Relaxed crystal structures

CaAl2SiO6 (P21/c), relaxed in r2SCAN:
{"group": "P2_1/n", "cell": {"a": 9.599, "b": 8.656, "c": 5.28, "beta": 106.01}, "sites": [["Ca", "4e", 0.0022, 0.3109, 0.2518], ["Al", "4e", -0.0012, 0.9101, 0.2622], ["Si", "4e", 0.2891, 0.1006, 0.2128], ["Al", "4e", 0.2874, 0.9062, 0.7152], ["O", "4e", 0.1103, 0.0829, 0.1192], ["O", "4e", 0.0994, 0.9186, 0.6282], ["O", "4e", 0.3574, 0.27, 0.3012], ["O", "4e", 0.3741, 0.7352, 0.8188], ["O", "4e", 0.3573, 0.0296, 0.9889], ["O", "4e", 0.3537, 0.992, 0.4717]]}

CaAl2Si2O8 (P21), relaxed in r2SCAN:
{"group": "P2_1", "cell": {"a": 7.606, "b": 8.747, "c": 4.999, "beta": 93.28}, "sites": [["Ca", "2a", 0.7564, 0.01, 0.846], ["Al", "2a", 0.9244, 0.3869, 0.6301], ["Al", "2a", 0.5416, 0.6139, 0.7351], ["Si", "2a", 0.5506, 0.3081, 0.7896], ["Si", "2a", 0.9504, 0.7075, 0.8626], ["O", "2a", 0.7004, 0.4245, 0.6726], ["O", "2a", 0.7373, 0.7169, 0.8412], ["O", "2a", 0.0337, 0.5482, 0.7631], ["O", "2a", 0.4042, 0.4427, 0.7985], ["O", "2a", 0.9942, 0.3575, 0.3083], ["O", "2a", 0.4761, 0.6599, 0.4026], ["O", "2a", 0.6049, 0.23, 0.0735], ["O", "2a", 1.0304, 0.7241, 0.1716]]}

CaAl2Si2O8 (P42nm), relaxed in r2SCAN:
{"group": "P4_2nm", "cell": {"a": 8.498, "c": 4.973}, "sites": [["Ca", "2a", 0, 0, 0], ["Al", "4c", 0.1871, 0.1871, 0.4531], ["Si", "4c", 0.318, 0.318, 0.9491], ["O", "4c", 0.1959, 0.1959, 0.8063], ["O", "4c", 0.3135, 0.3135, 0.2766], ["O", "8d", 0.0053, 0.7826, 0.3409]]}

Ca3Al6(BO3)8 (R3), relaxed in r2SCAN:
{"group": "R3", "cell": {"a": 14.633, "c": 9.023}, "sites": [["Ca", "9b", 0.1791, 0.9653, 0.583], ["Al", "9b", 0.9459, 0.7832, 0.4263], ["Al", "9b", 0.8311, 0.7983, 0.9117], ["B", "3a", 0, 0, 0.4353], ["B", "3a", 0, 0, 0.8119], ["B", "9b", 0.9385, 0.3955, 0.5364], ["B", "9b", 0.4579, 0.4329, 0.0542], ["O", "9b", 0.0277, 0.9232, 0.4405], ["O", "9b", 0.8612, 0.3658, 0.4346], ["O", "9b", 0.4895, 0.0785, 0.6821], ["O", "9b", 0.5898, 0.6268, 0.495], ["O", "9b", 0.8985, 0.9156, 0.8101], ["O", "9b", 0.5215, 0.4296, 0.9455], ["O", "9b", 0.5248, 0.0302, 0.1899], ["O", "9b", 0.0459, 0.6438, 0.0268]]}

Ca3Al6(BO3)8 (R32), relaxed in r2SCAN:
{"group": "R32", "cell": {"a": 8.143, "c": 23.049}, "sites": [["Ca", "3b", 0, 0, 0.5], ["Ca", "6c", 0, 0, 0.158], ["Al", "18f", 0.3558, -0.0007, 0.0634], ["B", "6c", 0, 0, 0.3337], ["B", "18f", 0.6771, 0.0011, 0.0978], ["O", "18f", 0.4888, 0.1697, -0.0008], ["O", "18f", 0.5638, 0.0799, 0.1057], ["O", "18f", 0.2484, 0.1327, 0.0888], ["O", "18f", 0.1903, 0.7897, 0.1044]]}

Ca4Al5B11O28 (P2), relaxed in r2SCAN:
{"group": "P2", "cell": {"a": 16.206, "b": 4.395, "c": 7.149, "beta": 124.34}, "sites": [["Ca", "2e", 0.1286, 0.5, 0.5003], ["Ca", "2e", 0.3787, 0.5103, 0.5028], ["Al", "1a", 0, 0.0066, 0], ["Al", "2e", 0.1322, 0.4982, 0.0008], ["Al", "2e", 0.3766, 0.5029, -0.0008], ["B", "1c", 0.5, 0.0024, 0], ["B", "2e", 0.2526, 0.0004, -0.0062], ["B", "2e", 0.2025, 0.0555, 0.2776], ["B", "2e", 0.444, 0.9632, 0.2723], ["B", "2e", 0.6879, 0.0437, 0.2726], ["B", "2e", 0.9407, 0.9375, 0.2755], ["O", "2e", 0.1038, 0.2313, 0.1724], ["O", "2e", 0.2386, 0.2038, 0.1391], ["O", "2e", 0.3405, 0.8048, 0.1423], ["O", "2e", 0.4857, 0.8039, 0.1475], ["O", "2e", 0.586, 0.2019, 0.1396], ["O", "2e", 0.7334, 0.199, 0.1537], ["O", "2e", 0.8338, 0.7934, 0.1498], ["O", "2e", 0.9796, 0.7616, 0.1576], ["O", "2e", 0.1937, 0.7396, 0.2578], ["O", "2e", 0.4409, 0.2801, 0.2608], ["O", "2e", 0.687, 0.7263, 0.2619], ["O", "2e", 0.9386, 0.2535, 0.2545], ["O", "2e", 0.2642, 0.1727, 0.5044], ["O", "1d", 0.5, 0.8374, 0.5], ["O", "1b", 0, 0.8154, 0.5]]}
